Relaxed structures: F-43m ZnTe(111)B on R-3m Bi2Te3(0001)

4 cells of ZnTe(111)B on 4 of Bi2Te3(0001), with [01-1] along [1-210]; the film is strained by +2.1% and +2.1% in the plane and −1.1% along its normal. The learned potential PET-MAD placed the film on the substrate, for up to three pairs of terminations. DFT then relaxed up to 6 Å on each side of the interface, with the rest of the substrate held and the rest of the film rigid, and the same atoms of each slab alone.

The interface (24 Bi, 64 Te and 28 Zn atoms), relaxed in r2SCAN+rVV10:
116
Lattice="8.7864 0 0 -4.3932 7.6092 0 0 0 67.2" pbc="T T F"
Te 0.007 0.005 7.26
Te 4.4 0.005 7.26
Te -2.189 3.81 7.26
Te 2.204 3.81 7.26
Bi 2.203 1.273 8.967
Bi 6.597 1.273 8.967
Bi 0.007 5.078 8.967
Bi 4.4 5.078 8.967
Te 0.003 2.54 11.031
Te 4.397 2.54 11.031
Te -2.193 6.345 11.031
Te 2.2 6.345 11.031
Bi 0 0 13.068
Bi 4.393 0 13.068
Bi -2.197 3.805 13.068
Bi 2.197 3.805 13.068
Te 2.197 1.268 14.787
Te 6.59 1.268 14.787
Te 0 5.073 14.787
Te 4.393 5.073 14.787
Te 0 2.536 17.799
Te 4.393 2.536 17.799
Te -2.197 6.341 17.799
Te 2.197 6.341 17.799
Bi 0 0 19.518
Bi 4.393 0 19.518
Bi -2.197 3.805 19.518
Bi 2.197 3.805 19.518
Te 2.197 1.268 21.556
Te 6.59 1.268 21.556
Te 0 5.073 21.556
Te 4.393 5.073 21.556
Bi 0 2.536 23.595
Bi 4.393 2.536 23.595
Bi -2.197 6.341 23.595
Bi 2.197 6.341 23.595
Te 0 0 25.314
Te 4.393 0 25.314
Te -2.197 3.805 25.314
Te 2.197 3.805 25.314
Te 2.197 1.268 28.326
Te 6.59 1.268 28.326
Te 0 5.073 28.326
Te 4.393 5.073 28.326
Bi 0 2.536 30.045
Bi 4.393 2.536 30.045
Bi -2.197 6.341 30.045
Bi 2.197 6.341 30.045
Te 8.784 0 32.108
Te -2.186 3.8 32.115
Te 2.203 3.8 32.056
Te 0.008 7.601 32.115
Bi 6.587 1.267 33.858
Bi 2.195 1.246 34.228
Bi -0.01 5.075 34.226
Bi 4.409 5.08 34.229
Te -0.018 2.521 35.924
Te 4.403 2.527 35.924
Te 2.198 6.362 35.922
Te -2.194 6.337 35.957
Zn 2.187 3.808 36.874
Te 4.4 0.015 38.863
Te 8.774 0.016 38.861
Te 6.587 3.802 38.86
Te 2.193 3.815 39.374
Zn 2.197 1.109 39.834
Zn 6.59 1.276 39.79
Zn -0.146 5.164 39.833
Zn 4.538 5.165 39.833
Te 6.586 1.281 42.45
Te 2.193 1.266 42.484
Te -0.017 5.092 42.483
Te 4.402 5.092 42.483
Zn -0.003 2.548 43.297
Zn 4.39 2.548 43.297
Zn -2.2 6.353 43.297
Zn 2.193 6.353 43.297
Te -0.003 2.549 45.937
Te 4.39 2.549 45.937
Te -2.2 6.353 45.937
Te 2.193 6.353 45.937
Zn -0.003 0.012 46.772
Zn 4.39 0.012 46.772
Zn -2.2 3.817 46.772
Zn 2.193 3.817 46.772
Te -0.003 0.012 49.412
Te 4.39 0.012 49.412
Te -2.2 3.817 49.412
Te 2.193 3.817 49.412
Zn 2.193 1.28 50.247
Zn 6.587 1.28 50.247
Zn -0.003 5.085 50.247
Zn 4.39 5.085 50.247
Te 2.193 1.28 52.887
Te 6.587 1.28 52.887
Te -0.003 5.085 52.887
Te 4.39 5.085 52.887
Zn -0.003 2.548 53.722
Zn 4.39 2.548 53.722
Zn -2.2 6.353 53.722
Zn 2.193 6.353 53.722
Te -0.005 2.556 56.352
Te 4.388 2.552 56.373
Te -2.199 6.354 56.351
Te 2.187 6.354 56.352
Zn -0.005 0.017 57.151
Zn 4.387 0.009 57.231
Zn -2.194 3.826 57.229
Zn 2.185 3.826 57.229
Te -0.007 0.015 59.831
Zn 2.349 1.371 59.91
Zn 6.422 1.37 59.906
Te -2.036 3.915 59.882
Te 2.02 3.915 59.881
Zn 4.385 4.908 59.909
Te -0.008 7.423 59.884

The strained slab of F-43m ZnTe(111)B alone (28 Te and 28 Zn atoms), relaxed in r2SCAN+rVV10:
56
Lattice="8.7864 0 0 -4.3932 7.6092 0 0 0 34.56" pbc="T T F"
Te 0.008 0.01 6.662
Te -2.163 3.828 6.8
Te 2.162 3.839 6.796
Te 0.009 7.589 6.798
Zn 4.396 2.549 7.317
Zn 2.041 1.181 7.778
Zn 6.762 1.18 7.777
Zn 4.405 5.273 7.778
Zn 0.011 5.081 7.952
Te 2.19 1.279 10.432
Te 6.595 1.278 10.431
Te 4.392 5.093 10.432
Te -0.002 5.088 10.528
Zn 0.001 2.55 11.285
Zn 4.394 2.55 11.285
Zn -2.196 6.354 11.285
Zn 2.197 6.354 11.285
Te 0.001 2.55 13.925
Te 4.394 2.55 13.925
Te -2.196 6.354 13.925
Te 2.197 6.354 13.925
Zn 0.001 0.013 14.76
Zn 4.394 0.013 14.76
Zn -2.196 3.818 14.76
Zn 2.197 3.818 14.76
Te 0.001 0.013 17.4
Te 4.394 0.013 17.4
Te -2.196 3.818 17.4
Te 2.197 3.818 17.4
Zn 2.197 1.281 18.235
Zn 6.59 1.281 18.235
Zn 0.001 5.086 18.235
Zn 4.394 5.086 18.235
Te 2.197 1.281 20.875
Te 6.59 1.281 20.875
Te 0.001 5.086 20.875
Te 4.394 5.086 20.875
Zn 0.001 2.55 21.71
Zn 4.394 2.55 21.71
Zn -2.196 6.354 21.71
Zn 2.197 6.354 21.71
Te -0.001 2.557 24.339
Te -2.195 6.355 24.339
Te 2.191 6.355 24.34
Te 4.392 2.553 24.361
Zn -0.002 0.018 25.139
Zn 4.391 0.01 25.219
Zn -2.19 3.827 25.217
Zn 2.188 3.827 25.217
Te -0.003 0.016 27.819
Zn 2.353 1.373 27.897
Zn 6.426 1.371 27.894
Te -2.033 3.916 27.87
Te 2.024 3.916 27.869
Zn 4.389 4.909 27.897
Te -0.004 7.424 27.872

The interface (24 Bi, 64 Te and 28 Zn atoms), relaxed in r2SCAN+rVV10:
116
Lattice="8.7864 0 0 -4.3932 7.6092 0 0 0 71.68" pbc="T T F"
Te 0.007 0.005 7.619
Te 4.4 0.005 7.619
Te -2.189 3.81 7.619
Te 2.204 3.81 7.619
Bi 2.203 1.273 9.326
Bi 6.597 1.273 9.326
Bi 0.007 5.078 9.326
Bi 4.4 5.078 9.326
Te 0.003 2.54 11.391
Te 4.397 2.54 11.391
Te -2.193 6.345 11.391
Te 2.2 6.345 11.391
Bi 0 0 13.427
Bi 4.393 0 13.427
Bi -2.197 3.805 13.427
Bi 2.197 3.805 13.427
Te 2.197 1.268 15.146
Te 6.59 1.268 15.146
Te 0 5.073 15.146
Te 4.393 5.073 15.146
Te 0 2.536 18.158
Te 4.393 2.536 18.158
Te -2.197 6.341 18.158
Te 2.197 6.341 18.158
Bi 0 0 19.877
Bi 4.393 0 19.877
Bi -2.197 3.805 19.877
Bi 2.197 3.805 19.877
Te 2.197 1.268 21.916
Te 6.59 1.268 21.916
Te 0 5.073 21.916
Te 4.393 5.073 21.916
Bi 0 2.536 23.954
Bi 4.393 2.536 23.954
Bi -2.197 6.341 23.954
Bi 2.197 6.341 23.954
Te 0 0 25.673
Te 4.393 0 25.673
Te -2.197 3.805 25.673
Te 2.197 3.805 25.673
Te 2.197 1.268 28.686
Te 6.59 1.268 28.686
Te 0 5.073 28.686
Te 4.393 5.073 28.686
Bi 0 2.536 30.404
Bi 4.393 2.536 30.404
Bi -2.197 6.341 30.404
Bi 2.197 6.341 30.404
Te 0.008 0.008 32.449
Te 2.191 3.79 32.449
Te 6.587 3.803 32.433
Te 4.377 0.006 32.454
Bi 2.194 1.264 34.504
Bi 6.587 1.264 34.477
Bi -0.003 5.07 34.478
Bi 4.387 5.071 34.469
Te -0.033 2.549 36.199
Te 4.413 2.552 36.192
Te -2.205 6.309 36.193
Te 2.191 6.338 36.178
Te 0.042 0.002 39.244
Te 2.191 3.726 39.244
Te 4.339 0.004 39.254
Zn 2.189 1.245 40.285
Zn 0.526 5.352 40.35
Zn 3.86 5.352 40.349
Zn 6.587 0.629 40.352
Te 2.191 1.238 42.919
Te 6.585 1.257 42.903
Te -0.023 5.032 42.9
Te 4.406 5.032 42.9
Zn 0.02 2.491 43.725
Zn 4.367 2.49 43.724
Zn -2.2 6.337 43.724
Zn 2.194 6.308 43.736
Te -0.01 2.51 46.372
Te 4.383 2.51 46.372
Te -2.207 6.314 46.372
Te 2.186 6.314 46.372
Zn 2.187 3.778 47.207
Zn 6.58 3.778 47.207
Zn -0.01 7.582 47.207
Zn 4.383 7.582 47.207
Te 2.186 3.778 49.847
Te 6.58 3.778 49.847
Te -0.01 7.583 49.847
Te 4.383 7.583 49.847
Zn 2.187 1.241 50.682
Zn 6.58 1.241 50.682
Zn -0.01 5.046 50.682
Zn 4.383 5.046 50.682
Te 2.187 1.242 53.322
Te 6.58 1.242 53.322
Te -0.01 5.046 53.322
Te 4.383 5.046 53.322
Zn -0.01 2.51 54.157
Zn 4.383 2.51 54.157
Zn -2.207 6.314 54.157
Zn 2.187 6.314 54.157
Te -0.01 2.51 56.797
Te 4.383 2.51 56.797
Te -2.207 6.314 56.797
Te 2.186 6.314 56.797
Zn 2.192 3.783 57.586
Zn 6.574 3.783 57.595
Zn -0.009 7.585 57.569
Zn 4.384 7.578 57.599
Te 2.292 3.841 60.268
Te 6.474 3.843 60.292
Te 4.389 7.453 60.298
Te -0.003 7.589 60.313
Zn 2.111 1.293 60.494
Zn 6.671 1.293 60.503
Zn -0.006 4.957 60.493
Zn 4.377 5.04 61.685
Te 4.221 4.96 64.085

The strained slab of F-43m ZnTe(111)B alone (28 Te and 28 Zn atoms), relaxed in r2SCAN+rVV10:
56
Lattice="8.7864 0 0 -4.3932 7.6092 0 0 0 38.4" pbc="T T F"
Te 2.2 3.719 6.778
Te -4.344 7.6 6.779
Te -0.049 7.606 6.778
Zn 2.199 1.236 7.835
Zn 6.592 0.61 7.89
Zn 0.542 5.352 7.891
Zn 3.855 5.351 7.896
Te 6.587 1.25 10.44
Te -0.018 5.03 10.439
Te 4.405 5.03 10.443
Te 2.194 1.234 10.465
Zn 0.02 2.489 11.271
Zn 4.371 2.487 11.271
Zn -2.197 6.33 11.271
Zn 2.195 6.305 11.284
Te -0.006 2.499 13.917
Te 4.387 2.499 13.917
Te -2.203 6.303 13.917
Te 2.19 6.303 13.917
Zn 2.191 3.767 14.752
Zn 6.584 3.767 14.752
Zn -0.006 7.571 14.752
Zn 4.387 7.571 14.752
Te 2.19 3.767 17.392
Te 6.584 3.767 17.392
Te -0.006 7.572 17.392
Te 4.387 7.572 17.392
Zn 2.191 1.23 18.227
Zn 6.584 1.23 18.227
Zn -0.006 5.035 18.227
Zn 4.387 5.035 18.227
Te 2.191 1.231 20.867
Te 6.584 1.231 20.867
Te -0.006 5.035 20.867
Te 4.387 5.035 20.867
Zn -0.006 2.499 21.702
Zn 4.387 2.499 21.702
Zn -2.203 6.303 21.702
Zn 2.191 6.303 21.702
Te -0.006 2.499 24.342
Te 4.387 2.499 24.342
Te -2.203 6.303 24.342
Te 2.19 6.303 24.342
Zn 2.196 3.772 25.131
Zn 6.578 3.772 25.14
Zn -0.005 7.574 25.114
Zn 4.388 7.567 25.145
Te 2.296 3.83 27.813
Te 6.478 3.832 27.837
Te 4.393 7.442 27.843
Te 0.001 7.578 27.858
Zn 2.115 1.282 28.039
Zn 6.675 1.282 28.048
Zn -0.002 4.946 28.038
Zn 4.381 5.029 29.23
Te 4.225 4.949 31.63
